Relaxed crystal structures

BaAg2 (Imma), relaxed in r2SCAN:
{"group": "Imma", "cell": {"a": 4.952, "b": 8.155, "c": 8.454}, "sites": [["Ba", "4e", 0, 0.25, 0.0385], ["Ag", "8h", 0, 0.0518, 0.6643]]}

BaAg2 (Imma), relaxed in LDA:
{"group": "Imma", "cell": {"a": 4.848, "b": 7.724, "c": 8.148}, "sites": [["Ba", "4e", 0, 0.25, 0.0466], ["Ag", "8h", 0, 0.0612, 0.663]]}

Ba4Ag (P4/nbm), relaxed in r2SCAN:
{"group": "P4/nbm", "origin": 2, "cell": {"a": 8.399, "c": 7.671}, "sites": [["Ba", "8m", 0.0712, 0.9288, 0.2436], ["Ag", "2a", 0.25, 0.25, 0]]}

Ba2Ag7 (R-3m), relaxed in r2SCAN:
{"group": "R-3m", "cell": {"a": 5.948, "c": 41.879}, "sites": [["Ba", "6c", 0, 0, 0.3499], ["Ba", "6c", 0, 0, 0.4479], ["Ag", "3a", 0, 0, 0], ["Ag", "6c", 0, 0, 0.113], ["Ag", "6c", 0, 0, 0.2211], ["Ag", "9d", 0.5, 0, 0.5], ["Ag", "18h", 0.1656, 0.8344, 0.9416]]}

Ag3O (P-31m), relaxed in r2SCAN:
{"group": "P-31m", "cell": {"a": 5.329, "c": 4.963}, "sites": [["Ag", "6k", 0.3106, 0, 0.2788], ["O", "2c", "1/3", "2/3", 0]]}

BaAgO2 (P4/mmm), relaxed in r2SCAN:
{"group": "P4/mmm", "cell": {"a": 4.272, "c": 3.672}, "sites": [["Ag", "1a", 0, 0, 0], ["Ba", "1d", 0.5, 0.5, 0.5], ["O", "2f", 0, 0.5, 0]]}

Ag3O4 (P21/c), relaxed in r2SCAN:
{"group": "P2_1/c", "cell": {"a": 3.635, "b": 9.207, "c": 5.677, "beta": 105.44}, "sites": [["Ag", "2a", 0, 0, 0], ["Ag", "4e", 0.2851, 0.1411, 0.5489], ["O", "4e", 0.0464, 0.1901, 0.8291], ["O", "4e", 0.4752, 0.0463, 0.2731]]}
